Relaxed structures: Pnma LaYO3(100) on Immm RbO(001)

1 cell of LaYO3(100) on 2 of RbO(001), with [001] along [010]; the film is strained by +1.4% and −2.4% in the plane and +0.5% along its normal. The learned potential PET-MAD placed the film on the substrate, for up to three pairs of terminations. DFT then relaxed up to 6 Å on each side of the interface, with the rest of the substrate held and the rest of the film rigid, and the same atoms of each slab alone.

The interface (12 La, 60 O, 24 Rb and 12 Y atoms), relaxed in r2SCAN+rVV10:
108
Lattice="0 5.951 0 -8.2801 0 0 0 0 53.76" pbc="T T F"
Rb -4.15 5.941 6.722
Rb -0.01 5.941 6.722
O -6.218 0.753 8.3
O -2.078 0.753 8.3
O -6.22 5.193 8.303
O -2.079 5.193 8.303
Rb -6.211 2.973 9.922
Rb -2.071 2.973 9.922
Rb -4.145 0 10.031
Rb -0.005 0 10.031
O -4.144 2.219 11.727
O -0.004 2.219 11.727
O -4.141 3.724 11.724
O -0.001 3.724 11.724
Rb -6.21 2.975 13.435
Rb -2.07 2.975 13.435
Rb -4.14 0 13.499
Rb 0 0 13.499
O -6.21 0.758 15.223
O -2.07 0.758 15.223
O -6.21 5.193 15.223
O -2.07 5.193 15.223
Rb -4.14 0 16.948
Rb 0 0 16.948
Rb -6.21 2.975 17.012
Rb -2.07 2.975 17.012
O -4.14 2.218 18.736
O 0 2.218 18.736
O -4.14 3.733 18.736
O 0 3.733 18.736
Rb -4.14 0 20.524
Rb 0 0 20.524
Rb -6.21 2.975 20.46
Rb -2.07 2.975 20.46
O -6.213 0.739 22.236
O -2.044 0.739 22.235
O -6.213 5.199 22.227
O -2.043 5.199 22.227
Rb -6.161 2.97 23.896
Rb -1.954 2.97 23.898
Rb -4.111 5.92 24.041
Rb -8.251 5.927 24.105
O -4.047 2.196 25.514
O -4.05 3.678 25.572
O -8.19 2.206 25.656
O -8.186 3.68 25.734
Rb -6.023 2.82 27.214
Rb -2.053 2.839 27.23
O -5.707 2.364 30.124
O -1.915 2.364 30.139
O -3.805 5.434 30.574
La -7.95 3.122 30.841
Y -5.78 0.354 30.994
Y -1.832 0.353 30.999
La -3.817 3.238 31.193
O -7.945 0.854 31.263
O -6.431 4.436 32.179
O -1.169 4.439 32.184
O -5.35 1.309 32.88
O -2.248 1.296 32.895
O -3.804 3.966 33.625
La -7.946 0.083 33.668
Y -5.865 3.192 34.014
Y -1.742 3.192 34.009
La -3.807 0.261 34.348
O -7.943 2.414 34.3
O -6.434 5.007 35.194
O -1.174 4.999 35.195
O -5.306 2.015 35.897
O -2.283 2.037 35.907
O -3.803 5.349 36.698
La -7.948 3.237 36.767
Y -5.873 0.187 37.075
Y -1.732 0.188 37.074
La -3.795 3.089 37.378
O -7.943 0.976 37.452
O -6.428 4.301 38.247
O -1.178 4.288 38.237
O -2.299 1.333 38.948
O -5.327 1.307 38.966
O -3.802 3.949 39.749
La -7.933 0.111 39.823
Y -5.872 3.16 40.125
Y -1.732 3.163 40.123
La -3.807 0.264 40.431
O -7.942 2.372 40.504
O -6.434 5.007 41.298
O -1.174 4.999 41.298
O -5.306 2.015 42
O -2.283 2.037 42.01
La -7.954 3.229 42.831
O -3.805 5.391 42.884
Y -5.886 0.219 43.204
Y -1.724 0.219 43.201
La -3.802 3.05 43.525
O -7.946 0.996 43.618
O -1.234 4.244 44.268
O -6.397 4.252 44.275
O -5.294 1.463 45.026
O -2.322 1.463 45.025
O -3.805 3.819 45.946
La -7.94 0.288 46.081
Y -5.979 3.344 46.161
Y -1.633 3.345 46.164
La -3.804 0.132 46.393
O -7.945 2.477 46.638
O -6.01 5.356 47.041
O -1.593 5.356 47.039

The strained slab of Pnma LaYO3(100) alone (12 La, 36 O and 12 Y atoms), relaxed in r2SCAN+rVV10:
60
Lattice="0 5.951 0 -8.2801 0 0 0 0 30.24" pbc="T T F"
O -5.711 2.353 6.685
O -1.875 2.354 6.693
O -3.791 5.434 7.073
La -7.931 3.083 7.339
Y -5.752 0.344 7.544
Y -1.831 0.344 7.548
O -7.931 0.797 7.728
La -3.796 3.236 7.666
O -6.427 4.42 8.697
O -1.149 4.422 8.698
O -5.35 1.272 9.428
O -2.225 1.264 9.437
O -3.791 3.95 10.125
La -7.932 0.058 10.189
Y -5.848 3.175 10.525
Y -1.732 3.175 10.52
O -7.929 2.395 10.799
La -3.794 0.238 10.885
O -6.42 4.986 11.714
O -1.161 4.978 11.715
O -5.292 1.994 12.417
O -2.27 2.017 12.426
O -3.79 5.329 13.218
La -7.935 3.217 13.287
Y -5.86 0.167 13.595
Y -1.718 0.167 13.594
La -3.781 3.069 13.897
O -7.93 0.956 13.971
O -6.415 4.281 14.767
O -1.165 4.267 14.757
O -5.313 1.286 15.485
O -2.285 1.313 15.468
La -7.92 0.09 16.343
O -3.788 3.929 16.269
Y -5.859 3.14 16.645
Y -1.718 3.142 16.643
La -3.794 0.243 16.951
O -7.929 2.351 17.024
O -6.42 4.986 17.818
O -1.161 4.978 17.818
O -5.292 1.994 18.52
O -2.27 2.017 18.53
La -7.941 3.209 19.35
O -3.791 5.37 19.404
Y -5.873 0.198 19.724
Y -1.711 0.199 19.721
La -3.788 3.029 20.045
O -7.933 0.975 20.138
O -6.383 4.231 20.795
O -1.22 4.224 20.788
O -5.28 1.442 21.546
O -2.308 1.442 21.545
O -3.791 3.799 22.465
La -7.927 0.267 22.601
Y -5.965 3.323 22.681
Y -1.62 3.324 22.684
La -3.79 0.111 22.913
O -7.931 2.456 23.158
O -5.996 5.336 23.561
O -1.579 5.335 23.559
